Relaxed surfaces of Cu3Li2 (I4/mmm)

Miller indices refer to the conventional cell with roughly a = 2.6 Å, c = 18.7 Å. A slab's termination, or an adsorbate's site, needn't be the most stable one. Unless it was free, the lattice is the bulk crystal's, which may come from another functional.

A (001) slab (12 Cu and 8 Li atoms), relaxed in r2SCAN with the first 10 atoms held:
20
Lattice="3.5523 0 0 0 3.5523 0 0 0 33.5958" pbc="T T F"
Li 1.776 0 12.82
Li 0 1.776 12.82
Cu 0 0 14.809
Cu 1.776 1.776 14.809
Li 1.776 0 16.798
Li 0 1.776 16.798
Cu 0 0 18.773
Cu 1.776 1.776 18.773
Cu 1.776 0 20.572
Cu 0 1.776 20.572
Li 0 0 7.149
Cu 1.776 0 9.045
Cu 0 1.776 9.045
Cu 0 0 10.836
Cu 1.776 1.776 10.837
Li 1.776 1.776 22.54
Li 0 0 22.57
Cu 1.776 0 24.535
Cu 0 1.776 24.535
Li 1.776 1.776 26.422

A (001) slab (6 Cu and 4 Li atoms), relaxed in r2SCAN with the first 4 atoms held:
10
Lattice="2.5119 0 0 0 2.5119 0 0 0 31.6068" pbc="T T F"
Li 1.256 1.256 12.82
Cu 0 0 14.809
Li 1.256 1.256 16.798
Cu 0 0 18.773
Li 0 0 7.161
Cu 1.256 1.256 9.023
Cu 0 0 10.837
Cu 1.256 1.256 20.578
Li 0 0 22.579
Cu 1.256 1.256 24.476
